Relaxed structures: amorphous SiO2/HfO2 with an oxide layer of 50% Pr and 50% Sc

Each slab has the added oxide between SiO2 below and HfO2 above. Learned potentials melted, quenched and relaxed it. DFT then relaxed only its middle, for up to 12 steps.

A slab (Hf24O108Pr4Sc4Si24), relaxed in r2SCAN:
164
Lattice="10.5 0 0 0 10.5 0 0 0 29" pbc="T T F"
O 8.038 7.598 5.233
O 1.297 8.131 5.318
O 9.515 9.741 5.255
O 1.614 5.299 5.436
O 1.598 0.231 5.483
O 8.597 4.931 5.618
O 2.584 2.646 5.732
O 6.602 9.758 5.712
Si 0.568 9.525 5.816
Si 8.099 9.102 5.863
O 4.185 0.449 6.193
O 0.085 3.268 6.23
Si 1.607 3.85 6.24
Si 8.619 6.443 6.197
Si 1.216 6.733 6.159
Si 2.69 1.112 6.315
O 10.165 6.702 6.598
Si 9.147 3.828 6.694
O 7.977 2.748 6.86
Si 5.559 10.349 6.851
O 0.426 9.484 7.442
O 2.138 6.81 7.494
O 8.351 9.051 7.474
O 6.371 1.012 7.599
O 7.773 6.522 7.569
O 2.039 4.202 7.759
O 2.243 1.185 7.885
O 9.152 0.88 8.06
Si 7.746 1.691 8.055
O 5.19 9.317 8.083
O 9.245 4.48 8.202
Si 9.56 9.828 8.23
Si 2.451 5.575 8.507
Si 8.066 5.465 8.75
O 6.657 4.666 8.829
O 4.051 5.562 8.752
Si 2.537 1.239 9.442
O 7.589 2.018 9.657
Si 5.33 5.172 9.665
Si 4.946 9.606 9.673
O 3.842 0.329 9.809
O 9.776 9.486 9.783
O 2.82 2.749 9.931
O 1.691 5.832 9.923
O 8.644 6.169 10.113
O 1.169 0.791 10.152
O 1.822 8.735 10.182
O 6.401 10.18 10.158
O 6.004 6.392 10.418
Si 0.684 9.786 10.552
O 4.561 8.418 10.703
Si 7.121 0.966 10.791
O 4.728 4.194 10.847
Si 3.338 3.469 11.269
Si 1.545 5.831 11.544
Si 8.999 6.572 11.644
O 6.098 1.786 11.747
O 8.273 0.347 11.774
Sc 2.853 8.811 11.854
O 2.244 4.422 11.97
O 10.453 5.902 11.977
O 9.017 8.211 11.95
Sc 6.029 7.223 12.069
O 0.759 9.793 12.178
O 3.594 2.312 12.386
O 4.415 10.25 12.41
Si 4.799 1.271 12.534
O 2.276 6.946 12.478
O 7.88 6.144 12.746
Si 8.273 9.488 12.667
O 6.77 8.924 13.027
O 0.168 2.478 13.509
O 5.027 6.671 13.748
O 2.902 9.23 13.977
Pr 0.788 0.422 14.125
O 5.205 1.238 14.145
O 8.94 9.875 14.125
O 5.378 3.968 14.249
Sc 5.008 9.487 14.314
Pr 9.258 3.683 14.545
Si 5.463 5.517 14.82
Si 5.681 2.565 15.013
Pr 2.449 7.383 15.096
O 7.27 2.286 15.207
Pr 8.408 7.44 15.271
O 6.951 5.684 15.437
O 10.172 5.707 15.594
O 6.746 9.373 15.697
Sc 8.099 0.476 15.816
O 0.576 8.867 15.752
O 9.844 1.706 15.857
O 4.278 8.711 16.046
O 4.422 5.705 16.083
O 4.767 2.398 16.316
O 9.191 3.841 17.419
O 1.571 7.08 17.527
O 6.851 7.352 17.546
O 9.436 7.431 17.511
Hf 5.612 9.093 17.465
O 9.252 10.403 17.463
O 1.348 0.469 17.619
O 6.803 0.512 17.607
O 1.247 3.78 17.568
Hf 10.442 5.536 17.567
Hf 10.45 2.104 17.69
Hf 0.294 9.029 17.68
O 6.332 3.87 17.893
Hf 5.484 5.788 17.86
Hf 5.402 1.94 18.122
O 4.348 0.039 18.3
O 4.483 7.617 18.487
O 3.785 5.252 18.856
Hf 7.947 3.851 19.123
Hf 8.115 0.175 19.22
Hf 2.613 0.483 19.16
O 9.098 2.018 19.178
O 3.737 2.311 19.151
Hf 2.417 3.835 19.211
O 9.137 5.575 19.223
Hf 2.712 7.115 19.167
Hf 8.118 7.386 19.198
O 1.758 9.035 19.426
O 9.348 9.028 19.523
O 6.713 9.106 19.559
O 1.276 2.08 19.66
O 6.661 2.063 19.728
O 1.333 5.567 19.667
O 6.641 5.686 19.656
O 2.558 0.331 21.304
O 7.808 0.33 21.308
O 2.555 3.831 21.306
O 7.807 3.83 21.31
O 2.558 7.33 21.303
O 7.809 7.329 21.309
O 0.029 0.33 21.497
O 5.28 0.331 21.501
O 0.028 3.831 21.501
O 5.278 3.828 21.5
O 0.029 7.331 21.5
O 5.282 7.329 21.5
Hf 1.143 2.082 21.788
Hf 6.395 2.081 21.793
Hf 1.143 5.582 21.787
Hf 6.394 5.579 21.791
Hf 1.145 9.081 21.785
Hf 6.396 9.08 21.79
Hf 3.808 0.329 22.89
Hf 9.06 0.329 22.892
Hf 3.807 3.828 22.891
Hf 9.058 3.83 22.894
Hf 3.808 7.329 22.887
Hf 9.059 7.33 22.893
O 2.512 2.082 23.262
O 4.954 2.079 23.317
O 7.764 2.082 23.268
O 10.206 2.079 23.314
O 2.511 5.585 23.261
O 4.953 5.578 23.313
O 7.762 5.582 23.267
O 10.205 5.581 23.315
O 2.513 9.083 23.26
O 4.955 9.079 23.313
O 7.763 9.083 23.266
O 10.206 9.08 23.313

A slab (Hf24O108Pr4Sc4Si24), relaxed in r2SCAN:
164
Lattice="10.5 0 0 0 10.5 0 0 0 29" pbc="T T F"
O 6.117 7.909 5.234
O 3.55 8.438 5.172
O 8.722 7.001 5.405
O 0.806 8.001 5.367
O 2.307 5.9 5.614
O 5.354 0.035 5.832
Si 2.321 7.546 5.794
O 6.654 5.325 5.875
Si 4.986 8.916 5.859
Si 7.18 6.887 5.965
O 6.625 2.439 6.236
Si 10.06 7.42 6.271
O 7.717 10.283 6.7
Si 6.469 0.862 6.756
O 0.992 3.598 6.807
Si 6.401 3.985 6.817
Si 1.484 5.181 6.862
O 0.138 6.085 7.032
O 9.618 8.591 7.323
O 4.889 4.062 7.387
O 2.421 7.739 7.409
O 7.299 7.582 7.45
O 4.834 8.659 7.465
Si 8.091 9.01 7.688
O 7.447 4.266 8.016
Si 1.266 2.675 8.142
O 2.571 5.163 8.088
O 0.709 1.144 8.255
O 2.889 2.609 8.333
Si 3.432 8.661 8.259
O 2.777 10.134 8.252
O 6.251 1.048 8.381
Si 3.678 4.028 8.453
O 7.913 9.594 9.175
Si 1.62 0.212 9.282
O 0.704 3.542 9.386
Si 7.315 5.005 9.413
O 8.701 5.774 9.6
Si 6.842 0.211 9.671
O 5.982 5.894 9.822
O 3.663 8.425 9.842
O 4.28 3.999 9.955
O 0.804 9.533 10.091
O 5.695 9.915 10.426
O 2.131 1.189 10.451
O 7.277 3.825 10.529
O 7.51 1.126 10.828
Si 4.877 5.198 10.85
O 10.054 7.398 10.784
Si 0.548 3.49 10.988
Si 9.441 5.957 11.024
Si 4.356 9.322 11.053
O 9.71 2.584 11.172
O 3.55 5.951 11.325
O 0.171 5.004 11.422
Si 0.513 8.541 11.353
O 3.659 0.024 11.866
Si 8.476 1.881 11.863
O 1.729 3.014 11.949
O 1.952 7.96 11.957
Si 2.544 1.467 12.073
Si 7.238 4.348 12.072
O 4.63 8.137 12.143
O 8.278 5.605 12.175
O 5.697 4.85 12.256
Si 3.329 7.146 12.383
O 10.277 8.96 12.71
O 7.574 2.93 12.809
O 9.082 0.85 12.943
O 1.348 0.693 13.013
O 3.583 2.12 13.195
Pr 5.549 0.881 13.796
O 6.779 9.493 13.754
Si 10.473 1.016 13.851
O 3.288 6.865 13.937
Sc 8.66 9.245 14.101
Pr 1.716 8.963 14.319
O 0.043 2.489 14.5
O 3.83 9.877 14.591
Pr 5.808 7.292 14.83
O 8.283 7.53 14.911
O 10.268 10.359 14.926
Pr 2.337 3.217 15.175
O 8.466 4.762 15.372
O 7.738 1.624 15.727
Sc 9.689 6.332 15.712
Hf 9.073 3.058 15.928
O 0.613 7.903 15.942
O 5.156 1.359 16.013
O 0.704 4.773 15.954
O 5.496 5.32 16.14
O 2.206 1.192 16.244
O 5.184 8.611 16.506
Hf 3.963 10.328 16.49
Hf 6.62 1.395 17.528
O 10.358 2.813 17.589
O 7.788 3.268 17.682
O 2.474 3.424 17.667
O 9.975 6.45 17.703
O 2.477 9.648 17.743
Hf 6.254 4.805 17.832
O 7.666 10.105 17.786
O 2.135 6.544 17.883
O 7.194 6.66 17.944
O 10.456 10.124 17.854
Hf 1.145 1.2 18.035
Hf 0.947 4.852 18
Hf 0.845 8.233 17.956
Sc 6.294 8.599 18.214
O 5.087 0.061 18.305
O 5.32 2.847 18.329
O 4.678 5.132 19.068
Hf 3.632 3.276 19.292
O 4.705 8.118 19.349
Hf 8.939 3.018 19.425
Hf 3.401 6.638 19.437
Hf 8.672 6.552 19.354
O 9.946 8.25 19.443
Hf 8.954 10.105 19.357
O 10.026 4.742 19.473
Sc 3.596 9.82 19.489
O 2.549 1.376 19.568
O 10.151 1.351 19.649
O 7.533 1.392 19.696
O 2.232 4.801 19.848
O 7.482 4.796 19.829
O 2.129 8.301 19.864
O 7.517 8.392 19.884
O 3.389 3.088 21.49
O 8.638 3.085 21.488
O 3.39 6.577 21.489
O 8.639 6.582 21.488
O 3.392 10.078 21.484
O 8.645 10.08 21.488
O 0.859 3.081 21.679
O 6.11 3.082 21.683
O 0.86 6.58 21.68
O 6.111 6.58 21.685
O 0.865 10.081 21.687
O 6.115 10.079 21.677
Hf 1.976 1.332 21.969
Hf 7.228 1.332 21.965
Hf 1.979 4.831 21.971
Hf 7.228 4.831 21.971
Hf 1.979 8.329 21.966
Hf 7.231 8.33 21.97
Hf 4.641 3.08 23.075
Hf 9.89 3.081 23.073
Hf 4.642 6.579 23.076
Hf 9.893 6.58 23.074
Hf 4.644 10.078 23.068
Hf 9.892 10.079 23.076
O 3.345 1.333 23.44
O 8.592 1.334 23.441
O 3.346 4.838 23.449
O 8.597 4.838 23.446
O 3.349 8.331 23.439
O 8.599 8.332 23.446
O 0.535 1.332 23.498
O 5.786 1.328 23.49
O 0.54 4.828 23.497
O 5.79 4.827 23.5
O 0.541 8.328 23.496
O 5.791 8.332 23.497

A slab (Hf24O108Pr4Sc4Si24), relaxed in r2SCAN:
164
Lattice="10.5 0 0 0 10.5 0 0 0 29" pbc="T T F"
O 10.174 3.996 5.189
O 0.719 6.55 5.257
O 10.313 9.225 5.35
O 7.575 3.194 5.491
O 9.475 1.37 5.58
O 2.319 4.42 5.568
O 6.128 1.006 5.667
O 4.923 3.544 5.842
Si 0.816 5 5.821
Si 9.132 2.937 5.898
Si 0.765 8.012 5.961
O 2.261 8.677 6.021
O 4.152 6.164 6.11
Si 10.264 0.127 6.234
Si 6.217 2.586 6.168
O 5.412 8.695 6.244
Si 3.755 4.588 6.34
O 3.888 0.28 6.42
O 1.303 0.606 6.45
Si 5.433 10.312 6.561
Si 2.505 10.096 6.823
Si 4.936 7.294 6.986
O 0.504 5.069 7.419
O 6.242 6.45 7.433
O 9.269 3.171 7.502
O 0.287 7.834 7.505
O 9.679 10.195 7.697
O 6.409 2.52 7.793
O 3.454 4.271 7.904
O 8.171 8.088 7.855
O 6.099 10.469 8.044
Si 9.75 4.507 8.287
O 4.032 7.667 8.29
Si 9.619 8.668 8.255
O 8.523 5.543 8.413
Si 7.463 6.754 8.426
O 2.544 9.824 8.415
O 1.594 2.358 8.598
Si 6.594 1.3 8.855
Si 2.68 3.443 9.086
Si 3.31 8.617 9.338
Sc 1.16 0.664 9.443
O 8.034 0.758 9.38
O 10.103 4.115 9.786
O 9.687 9.127 9.831
O 7.001 7.13 9.912
O 3.676 2.487 9.955
O 2.092 4.444 10.219
O 2.165 7.939 10.152
O 4.338 9.487 10.235
O 6.049 1.851 10.284
Si 8.967 0.024 10.484
O 10.221 1.032 10.714
Si 0.624 4.649 10.925
O 2.201 0.229 11.105
Si 4.722 2.169 11.12
O 5.438 5.564 11.183
O 0.394 6.167 11.346
Si 6.686 6.627 11.444
Si 3.613 10.031 11.607
O 8.235 10.159 11.867
Sc 1.919 7.358 12.019
O 4.419 0.883 12.089
O 7.96 5.867 12.052
O 4.664 3.358 12.251
O 0.34 3.86 12.317
Si 4.533 5.058 12.423
O 6.154 7.772 12.44
O 3.133 5.835 12.532
O 3.447 8.808 12.62
Pr 1.205 1.73 12.752
O 0.413 7.926 13.246
Si 8.462 0.131 13.431
Pr 9.639 5.827 13.422
O 10.052 0.5 13.579
O 7.439 1.273 13.838
O 5.228 5.236 13.866
O 2.088 0.012 14.141
Pr 4.91 7.682 14.258
Pr 6.018 2.921 14.455
O 8.575 9.353 14.466
Hf 0.475 9.31 14.671
O 2.037 2.64 14.847
O 8.027 4.367 14.927
O 7.092 6.802 15.403
O 2.144 8.088 15.387
O 1.154 5.064 15.678
Sc 2.647 0.843 15.781
O 4.68 1.478 15.756
O 6.086 9.284 15.784
Si 7.267 5.297 15.981
O 9.971 7.712 15.957
Si 1.484 3.524 16.072
Hf 7.914 8.496 16.194
O 0.651 0.215 16.322
O 5.848 4.577 16.386
O 0.04 2.925 16.592
Hf 1.232 6.921 16.602
Sc 5.322 0.134 17.031
O 2.56 3.129 17.329
O 8.155 5.488 17.384
O 3.452 10.093 17.389
O 8.769 9.95 17.507
O 3.087 5.976 17.556
Hf 10.059 1.06 17.767
O 8.351 2.441 17.771
Hf 4.536 4.515 17.961
Hf 9.671 4.138 18.082
O 7.054 8.004 18.08
O 0.489 5.597 18.424
O 1.415 8.015 18.359
O 5.442 2.891 18.653
O 6.357 0.368 18.82
O 1.107 0.526 18.946
O 5.616 5.722 19.02
O 0.27 2.832 19.116
Hf 2.542 9.589 19.106
Hf 7.453 6.243 19.246
Hf 7.148 2.233 19.32
Hf 2.212 6.288 19.333
Hf 7.819 9.519 19.27
Hf 2.189 2.412 19.352
O 3.154 4.321 19.716
O 8.399 4.355 19.722
O 8.762 0.795 19.799
O 3.435 0.876 19.843
O 8.695 7.765 19.905
O 3.427 7.855 19.867
O 2.186 2.576 21.453
O 7.437 2.578 21.458
O 2.178 6.061 21.456
O 7.427 6.062 21.458
O 2.185 9.565 21.455
O 7.437 9.565 21.456
O 9.96 2.567 21.648
O 9.961 9.562 21.644
O 4.711 2.571 21.65
O 4.704 6.07 21.657
O 9.954 6.064 21.652
O 4.707 9.566 21.651
Hf 3.596 0.82 21.939
Hf 8.847 0.814 21.938
Hf 3.59 4.318 21.943
Hf 8.837 4.314 21.943
Hf 3.59 7.817 21.943
Hf 8.842 7.813 21.94
Hf 0.928 2.567 23.035
Hf 6.179 2.57 23.04
Hf 0.923 6.062 23.039
Hf 6.174 6.067 23.043
Hf 0.927 9.562 23.035
Hf 6.177 9.567 23.037
O 2.218 0.819 23.404
O 7.47 0.819 23.404
O 2.214 4.316 23.414
O 7.464 4.318 23.419
O 2.215 7.815 23.41
O 7.467 7.815 23.409
O 5.03 0.818 23.466
O 10.28 0.812 23.463
O 5.023 4.318 23.472
O 10.273 4.314 23.469
O 5.026 7.822 23.473
O 10.276 7.815 23.468

A slab (Hf24O108Pr4Sc4Si24), relaxed in r2SCAN:
164
Lattice="10.5 0 0 0 10.5 0 0 0 29" pbc="T T F"
O 3.506 0.895 5.12
O 6.03 0.002 5.247
O 8.492 1.073 5.348
O 0.724 1.404 5.271
O 3.828 8.836 5.559
Si 4.524 10.298 5.783
Si 2.151 1.126 6.003
Si 9.848 1.529 6.128
O 1.508 7.546 6.121
Si 7.138 0.727 6.193
O 4.62 3.964 6.232
O 7.426 4.479 6.176
O 1.972 4.996 6.329
O 9.909 5.659 6.411
O 9.697 3.078 6.534
Si 2.565 8.672 6.603
O 1.912 10.171 6.725
O 6.497 2.115 6.764
Si 6.124 3.7 6.835
Si 0.924 6.165 6.795
O 2.488 2.455 6.899
Si 3.104 3.962 6.9
Si 8.919 4.444 6.882
O 4.598 0.019 7.421
O 9.974 0.565 7.441
O 7.571 10.186 7.377
O 3.237 8.404 8.078
Si 8.942 10.105 8.259
O 6.092 4.233 8.379
O 3.309 4.565 8.365
O 0.801 6.593 8.364
O 8.658 4.427 8.501
O 9.435 8.549 8.493
Si 4.135 9.627 8.706
Si 0.048 7.705 9.24
Si 7.333 4.567 9.366
O 1.049 8.922 9.438
O 5.451 9.345 9.585
O 8.928 0.133 9.799
O 3.116 10.469 9.76
Si 3.114 4.148 9.943
O 7.348 6.061 9.947
O 1.92 3.151 10.259
O 9.779 7.084 10.523
Si 1.844 9.726 10.537
O 4.426 3.216 10.597
O 7.487 3.527 10.566
O 4.942 7.174 10.812
O 3.066 5.454 10.92
O 0.852 0.516 11.008
Si 8.229 6.947 10.968
Si 5.702 8.59 11.001
O 7.329 8.29 11.147
Si 9.677 0.389 11.214
Sc 2.78 1.859 11.566
O 2.263 8.668 11.61
O 8.894 1.666 11.789
Si 4.152 6.224 11.851
Si 7.858 2.866 11.981
Si 5.027 3.514 12.134
O 5.332 5.096 12.26
O 8.259 6.289 12.449
O 5.251 9.187 12.407
O 9.526 9.773 12.364
O 6.327 2.587 12.537
O 3.23 0.531 12.858
O 3.754 3.082 13.017
O 8.684 3.786 12.999
O 3.8 6.932 13.25
Sc 3.074 9.097 13.338
Si 8.711 5.244 13.651
Pr 6.452 7.58 13.859
Si 10.004 9.588 13.935
O 1.107 9.716 14.104
O 10.145 5.563 14.305
O 9.541 8.044 14.253
O 7.539 5.473 14.711
Pr 4.231 1.533 14.916
O 9.279 0.023 15.035
Si 10.318 6.942 15.22
O 6.552 9.261 15.263
O 3.722 9.5 15.27
O 1.361 7.284 15.479
O 5.452 6.787 15.738
O 5.796 3.196 15.872
Pr 3.204 5.915 16.002
Sc 7.643 0.084 16.271
O 2.395 1.668 16.255
Hf 6.546 5.198 16.531
Pr 1.517 9.95 16.461
O 9.459 6.861 16.563
O 5.548 0.637 16.669
Hf 5.011 9.053 16.699
O 3.715 7.568 17.449
O 2.517 4.47 17.577
O 4.992 4.709 17.646
O 0.193 1.164 17.847
O 7.642 1.355 17.829
O 7.357 9.241 17.838
Hf 5.798 2.508 17.876
O 7.483 3.885 17.937
Hf 1.816 2.558 18.032
O 7.18 6.461 18.038
O 0.036 8.989 18.036
O 0.131 3.823 18.145
O 3.634 9.904 18.06
Hf 8.854 7.773 18.269
O 3.854 2.378 18.59
Sc 9.137 2.538 18.554
Hf 3.796 4.694 19.372
Hf 3.623 7.82 19.441
O 2.196 6.278 19.531
O 9.29 6.289 19.519
O 1.905 1.104 19.623
O 5.766 1.148 19.587
Hf 7.271 5.117 19.606
Hf 0.498 5.16 19.613
Hf 0.266 10.349 19.568
Hf 7.377 10.46 19.574
Hf 3.846 0.474 19.719
O 4.926 6.335 19.74
O 9.072 1.01 19.917
O 5.663 3.8 19.983
O 8.874 8.966 20.04
O 5.219 9.11 20.039
O 1.971 3.727 20.071
O 8.879 3.84 20.115
O 2.052 9.043 20.111
O 0.227 4.979 21.701
O 3.712 4.98 21.701
O 7.216 4.979 21.697
O 0.225 10.23 21.705
O 3.72 10.228 21.709
O 7.224 10.229 21.711
O 0.226 2.453 21.904
O 3.723 2.452 21.902
O 7.228 2.454 21.899
O 0.22 7.704 21.897
O 3.719 7.703 21.902
O 7.221 7.703 21.894
Hf 1.974 3.57 22.19
Hf 5.473 3.569 22.183
Hf 8.977 3.568 22.186
Hf 1.97 8.821 22.19
Hf 5.471 8.82 22.193
Hf 8.972 8.821 22.189
Hf 0.226 0.982 23.293
Hf 3.725 0.983 23.293
Hf 7.226 0.986 23.293
Hf 0.22 6.235 23.286
Hf 3.717 6.231 23.287
Hf 7.219 6.233 23.282
O 1.976 2.132 23.72
O 5.477 2.133 23.712
O 8.975 2.133 23.72
O 1.97 4.941 23.663
O 5.467 4.94 23.652
O 8.97 4.942 23.653
O 1.966 7.383 23.716
O 5.472 7.38 23.715
O 8.967 7.383 23.713
O 1.972 10.19 23.665
O 5.474 10.191 23.666
O 8.979 10.19 23.663

A slab (Hf24O108Pr4Sc4Si24), relaxed in r2SCAN:
164
Lattice="10.5 0 0 0 10.5 0 0 0 29" pbc="T T F"
O 4.682 3.587 5.225
O 3.889 1.062 5.309
O 7.399 4.626 5.337
O 5.248 6.187 5.302
O 4.439 8.883 5.399
O 0.279 1.008 5.742
O 2.062 2.992 5.662
Si 5.783 4.693 5.72
Si 3.622 2.554 5.948
O 9.86 3.636 5.913
O 8.658 9.953 5.998
O 9.553 6.292 6.071
Si 5.192 7.603 6.097
Si 4.602 10.347 6.106
Si 0.587 2.57 6.234
Si 8.778 4.847 6.237
O 6.201 0.14 6.274
O 6.732 8.081 6.374
O 0.325 8.695 6.509
Si 10.162 10.208 6.539
Si 7.301 9.563 6.777
Si 10.303 7.266 7.162
O 5.727 4.439 7.313
O 4.367 7.405 7.467
O 3.867 2.398 7.568
O 4.069 10.345 7.652
O 0.714 2.523 7.849
O 8.222 4.952 7.784
O 1.017 6.368 7.778
O 10.142 0.188 8.093
O 9.318 7.638 8.407
O 7.586 9.566 8.379
Si 6.739 4.906 8.47
Si 4.22 1.172 8.594
O 5.861 1.398 8.937
Si 10.347 1.604 8.86
O 8.709 1.996 8.94
Si 4.479 6.776 8.941
O 3.219 5.792 9.167
O 5.94 6.083 9.22
Si 1.605 6.065 9.262
Si 8.417 8.593 9.387
O 6.841 3.739 9.541
Si 7.201 2.153 9.563
O 3.474 1.221 10.024
O 0.896 4.859 10.058
O 1.446 7.45 10.1
O 4.534 7.981 10.054
O 0.484 1.166 10.276
O 7.465 7.799 10.368
O 9.321 9.541 10.351
O 7.205 1.848 11.151
O 9.223 5.825 11.212
Si 10.316 10.487 11.169
O 9.591 3.209 11.323
Si 10.304 4.633 11.289
Sc 7.401 6.213 11.531
Si 3.913 1.068 11.587
Si 1.573 7.944 11.613
Si 4.482 8.503 11.579
O 0.961 9.444 11.721
O 4.679 10.114 11.726
O 4.936 2.166 12.238
O 6.584 4.416 12.175
O 3.068 8.033 12.151
Si 6.508 2.819 12.272
O 2.582 1.101 12.523
O 9.626 0.409 12.561
O 5.494 7.766 12.627
O 0.769 7.091 12.699
O 0.554 4.574 12.761
O 7.851 7.43 13.267
Pr 9.777 2.566 13.516
Pr 9.794 8.663 13.584
O 7.138 2.323 13.705
Si 6.434 7.748 13.961
Si 2.524 0.868 14.16
Hf 1.054 5.76 14.357
O 3.315 9.927 14.427
O 2.963 5.618 14.584
O 0.974 0.71 14.674
Pr 5.482 0.965 14.717
O 3.455 1.944 14.883
O 6.151 6.452 14.937
O 6.428 9.106 14.879
O 9.599 6.367 15.119
O 0.669 3.922 15.19
O 1.141 7.857 15.197
O 9.217 9.418 15.666
Sc 4.412 5.726 15.785
O 9.415 2.201 16.029
Sc 7.949 5.907 15.965
Hf 2.752 8.843 16.03
Hf 10.309 0.508 16.409
O 3.943 7.406 16.646
Sc 10.282 7.626 16.823
Hf 7.347 9.379 16.838
O 6.21 0.714 16.864
Hf 0.122 3.661 17.014
O 8.091 7.477 17.091
O 0.875 5.846 17.157
O 1.067 9.431 17.219
O 3.625 10.162 17.204
O 8.778 4.648 17.329
O 0.989 1.671 17.576
O 5.127 5.04 17.57
O 8.702 0.079 17.808
O 5.968 9.005 18.207
Hf 4.919 0.423 18.423
O 1.509 3.873 18.603
O 4.227 2.3 18.67
O 0.128 7.709 18.889
Pr 4.898 7.166 18.961
O 7.041 2.923 19.106
Hf 1.41 5.95 19.07
O 9.696 2.796 19.215
Hf 5.061 3.925 19.233
O 2.667 7.749 19.215
Hf 8.384 4.465 19.301
Hf 1.35 9.227 19.276
Hf 8.312 1.245 19.36
Hf 1.299 2.079 19.471
O 2.743 0.356 19.736
O 6.582 0.417 19.844
O 10.367 0.365 19.831
O 3.389 5.266 19.78
O 6.613 5.44 19.8
O 10.112 5.378 19.865
O 1.385 4.001 21.448
O 4.884 4.001 21.447
O 1.395 9.252 21.444
O 4.896 9.251 21.448
O 8.39 9.253 21.445
O 8.379 4.003 21.45
O 1.387 1.281 21.638
O 4.889 1.279 21.645
O 8.388 1.283 21.641
O 1.389 6.53 21.642
O 4.891 6.53 21.644
O 8.39 6.531 21.643
Hf 3.138 0.167 21.928
Hf 6.639 0.167 21.931
Hf 10.137 0.168 21.923
Hf 3.139 5.417 21.928
Hf 6.638 5.416 21.932
Hf 10.138 5.417 21.93
Hf 1.385 2.752 23.031
Hf 4.885 2.754 23.033
Hf 8.385 2.753 23.035
Hf 1.392 8.005 23.03
Hf 4.893 8.004 23.034
Hf 8.392 8.004 23.031
O 6.628 4.049 23.408
O 10.13 4.048 23.404
O 3.134 4.052 23.405
O 3.143 9.303 23.405
O 6.644 9.3 23.407
O 10.141 9.3 23.397
O 3.133 1.609 23.453
O 6.637 1.606 23.459
O 10.137 1.605 23.455
O 3.14 6.86 23.453
O 6.642 6.856 23.459
O 10.142 6.858 23.458

A slab (Hf24O108Pr4Sc4Si24), relaxed in r2SCAN:
164
Lattice="10.5 0 0 0 10.5 0 0 0 29" pbc="T T F"
O 6.951 3.549 5.317
O 6.337 0.711 5.386
O 8.089 6.135 5.642
O 4.456 2.57 5.687
O 9.718 8.455 5.699
Si 6.037 2.273 5.828
O 7.079 8.586 5.869
O 1.895 8.942 5.851
O 0.237 0.528 5.994
Si 8.378 7.651 6.234
O 2.039 2.406 6.324
Si 7.242 4.876 6.289
Si 0.393 9.435 6.293
Si 6.135 9.835 6.308
O 3.613 6.975 6.378
O 4.548 9.423 6.358
O 5.799 5.492 6.683
Si 3.227 8.515 6.706
O 9.952 2.892 6.815
Si 0.662 1.818 6.9
Si 3.451 2.865 6.943
O 3.433 4.455 7.225
Si 4.321 5.8 7.249
O 6.229 2.314 7.426
O 8.01 4.345 7.634
O 8.595 7.397 7.822
O 6.647 10.227 7.805
O 0.296 9.447 7.906
Si 8.977 3.139 8.097
O 2.76 8.645 8.28
Si 6.831 1.205 8.426
O 3.767 2.085 8.36
O 0.946 1.65 8.51
O 8.358 1.677 8.528
O 4.397 6.359 8.745
Si 1.286 8.733 8.967
O 0.512 7.299 9.144
Si 9.345 7.323 9.264
O 9.819 3.448 9.457
O 5.994 1.453 9.794
Si 0.617 2.525 9.824
Si 4.391 1.9 9.871
O 8.834 5.93 9.901
O 1.811 3.48 10.243
O 8.835 8.538 10.226
Si 4.761 6.294 10.312
O 1.324 9.559 10.329
O 6.262 5.718 10.59
O 3.598 0.766 10.708
O 4.296 3.21 10.788
O 0.143 1.432 10.957
O 3.497 5.534 10.956
O 4.738 7.774 10.969
Si 7.803 5.772 11.145
Si 2.957 4.048 11.287
Si 0.635 10.438 11.486
Si 8.517 8.706 11.888
Pr 8.173 2.069 12.005
O 8.129 4.462 12.023
O 7.128 9.683 11.989
O 8.168 7.049 12.119
O 9.843 9.745 12.13
Si 3.4 0.522 12.312
Si 4.365 8.071 12.512
O 1.797 0.225 12.563
O 2.325 4.013 12.732
O 4.188 9.682 12.71
O 6.485 1.895 13.155
O 3.139 7.351 13.162
O 3.707 1.655 13.375
O 5.71 7.941 13.508
Si 6.753 9.266 13.591
O 8.318 8.78 13.745
O 9.259 2.633 14.074
Pr 8.835 5.022 14.307
O 4.947 4.782 14.468
Pr 2.549 5.524 14.481
O 0.089 6.539 14.608
Sc 2.215 1.643 14.807
O 6.052 10.084 14.773
O 0.453 0.892 14.987
Pr 5.475 2.506 14.985
Sc 9.536 8.069 15.205
Si 9.578 1.617 15.331
Sc 4.362 9.081 15.304
O 8.517 0.418 15.622
O 2.812 3.364 15.618
O 7.922 6.882 15.645
O 3.157 0.093 15.659
O 7.272 4.005 15.713
Sc 5.758 5.824 15.789
O 3.931 7.126 15.779
O 9.616 2.451 16.77
O 9.534 8.657 17.176
O 4.335 5.179 17.324
O 4.321 1.882 17.364
O 1.783 5.444 17.386
O 9.406 5.367 17.386
O 4.342 9.021 17.372
Hf 8.104 0.003 17.537
O 1.746 1.813 17.517
O 7.041 1.818 17.494
O 1.813 8.809 17.477
O 6.983 8.826 17.494
Hf 8.122 3.701 17.621
O 6.846 5.5 17.635
Hf 2.991 3.569 17.672
Hf 3.052 7.118 17.69
Hf 3.017 0.144 17.776
Hf 8.209 7.069 17.813
O 9.701 0.206 18.745
Hf 0.334 1.92 18.938
Hf 0.336 5.358 18.903
Hf 0.383 8.835 18.9
Hf 5.6 1.853 18.988
Hf 5.614 8.9 19.015
O 9.652 3.549 19.111
Hf 5.48 5.287 19.075
O 4.438 7.111 19.124
O 9.71 7.127 19.209
O 4.418 0.145 19.273
O 4.381 3.557 19.266
O 1.658 0.072 19.423
O 6.957 0.087 19.405
O 6.929 3.626 19.386
O 1.68 3.654 19.357
O 1.707 7.105 19.4
O 6.955 7.185 19.485
O 0.545 1.87 21.087
O 5.793 1.87 21.093
O 0.545 5.37 21.088
O 5.794 5.37 21.094
O 0.545 8.869 21.089
O 5.795 8.869 21.093
O 3.072 1.865 21.289
O 8.32 1.865 21.289
O 3.072 5.365 21.287
O 8.321 5.366 21.288
O 3.073 8.865 21.285
O 8.322 8.864 21.289
Hf 1.96 0.115 21.572
Hf 7.209 0.114 21.578
Hf 1.959 3.615 21.572
Hf 7.208 3.615 21.577
Hf 1.959 7.115 21.571
Hf 7.208 7.115 21.577
Hf 4.545 1.863 22.678
Hf 9.797 1.864 22.673
Hf 4.544 5.364 22.677
Hf 9.796 5.365 22.674
Hf 4.544 8.863 22.676
Hf 9.797 8.863 22.675
O 0.592 0.118 23.045
O 5.84 0.117 23.05
O 0.592 3.616 23.044
O 0.592 7.117 23.046
O 3.4 0.114 23.1
O 8.652 0.114 23.101
O 3.399 3.616 23.099
O 5.84 3.617 23.051
O 8.652 3.615 23.099
O 3.399 7.114 23.099
O 5.84 7.118 23.051
O 8.651 7.114 23.102
